Relaxed crystal structures

K2SiTe3 (C2/m), relaxed in r2SCAN:
{"group": "C2/m", "cell": {"a": 14.578, "b": 7.493, "c": 10.358, "beta": 123.77}, "sites": [["K", "4i", 0.0924, 0, 0.3829], ["K", "4i", 0.3251, 0, 0.1849], ["Si", "4i", 0.3772, 0, 0.8146], ["Te", "4g", 0, 0.2482, 0], ["Te", "4i", 0.1954, 0, 0.7804], ["Te", "4i", 0.3824, 0, 0.5804]]}

Cs2SiSe3 (C2/m), relaxed in r2SCAN:
{"group": "C2/m", "cell": {"a": 14.286, "b": 7.458, "c": 10.38, "beta": 124.84}, "sites": [["Cs", "4i", 0.0818, 0, 0.3607], ["Cs", "4i", 0.3004, 0, 0.1832], ["Si", "4i", 0.387, 0, 0.8239], ["Se", "4g", 0, 0.2682, 0], ["Se", "4i", 0.2144, 0, 0.7774], ["Se", "4i", 0.3918, 0, 0.6139]]}

Rb2SiTe3 (C2/m), relaxed in r2SCAN:
{"group": "C2/m", "cell": {"a": 14.874, "b": 7.658, "c": 10.711, "beta": 124.02}, "sites": [["Rb", "4i", 0.0893, 0, 0.374], ["Rb", "4i", 0.3124, 0, 0.1806], ["Si", "4i", 0.3814, 0, 0.8168], ["Te", "4g", 0, 0.2528, 0], ["Te", "4i", 0.2007, 0, 0.7758], ["Te", "4i", 0.3881, 0, 0.592]]}

K2SnSe3 (C2/m), relaxed in r2SCAN:
{"group": "C2/m", "cell": {"a": 14.299, "b": 7.163, "c": 9.929, "beta": 125.25}, "sites": [["K", "4i", 0.0876, 0, 0.3764], ["K", "4i", 0.3328, 0, 0.1916], ["Sn", "4i", 0.3685, 0, 0.8048], ["Se", "4g", 0, 0.233, 0], ["Se", "4i", 0.1854, 0, 0.7783], ["Se", "4i", 0.3726, 0, 0.5589]]}

Na2SiSe3 (C2/m), relaxed in r2SCAN:
{"group": "C2/m", "cell": {"a": 12.888, "b": 6.722, "c": 8.901, "beta": 125.24}, "sites": [["Na", "4i", 0.092, 0, 0.3911], ["Na", "4i", 0.3451, 0, 0.1961], ["Si", "4i", 0.3697, 0, 0.8098], ["Se", "4g", 0, 0.2431, 0], ["Se", "4i", 0.188, 0, 0.7869], ["Se", "4i", 0.3671, 0, 0.5574]]}

K2SiTe3 (Cmc21), relaxed in r2SCAN:
{"group": "Cmc2_1", "cell": {"a": 15.804, "b": 9.538, "c": 6.91}, "sites": [["K", "8b", 0.1601, 0.6488, 0.47], ["Si", "4a", 0, 0.1483, 0.5359], ["Te", "8b", 0.1318, 0.2791, 0.4666], ["Te", "4a", 0, 0.1031, 0.907]]}

K2CS3 (C2/c), relaxed in r2SCAN:
{"group": "C2/c", "cell": {"a": 9.559, "b": 7.373, "c": 11.619, "beta": 108.46}, "sites": [["K", "8f", 0.2685, 0.5406, 0.8712], ["C", "4e", 0, -0.0396, 0.25], ["S", "4e", 0, 0.194, 0.25], ["S", "8f", 0.1134, -0.1557, 0.3721]]}

Na2CS3 (C2/c), relaxed in r2SCAN:
{"group": "C2/c", "cell": {"a": 8.269, "b": 6.647, "c": 12.026, "beta": 111.4}, "sites": [["Na", "8f", 0.2634, 0.518, 0.8915], ["C", "4e", 0, -0.0381, 0.25], ["S", "4e", 0, 0.2203, 0.25], ["S", "8f", 0.0738, -0.1692, 0.3822]]}

K2SiSe3 (C2/m), relaxed in r2SCAN:
{"group": "C2/m", "cell": {"a": 13.521, "b": 6.958, "c": 9.692, "beta": 124.9}, "sites": [["K", "4i", 0.0869, 0, 0.3729], ["K", "4i", 0.3136, 0, 0.1848], ["Si", "4i", 0.3802, 0, 0.8165], ["Se", "4g", 0, 0.2511, 0], ["Se", "4i", 0.2008, 0, 0.7764], ["Se", "4i", 0.3851, 0, 0.5914]]}

K2SnSe3 (P-1), relaxed in r2SCAN:
{"group": "P-1", "cell": {"a": 6.938, "b": 7.66, "c": 8.677, "alpha": 75.87, "beta": 74.97, "gamma": 67.5}, "sites": [["K", "2i", 0.1082, 0.2076, 0.1075], ["K", "2i", 0.363, 0.5298, 0.3121], ["Sn", "2i", 0.3487, 0.0639, 0.6896], ["Se", "2i", 0.1465, 0.4041, 0.7141], ["Se", "2i", 0.2713, 0.9482, 0.4586], ["Se", "2i", 0.363, 0.8091, 0.9303]]}
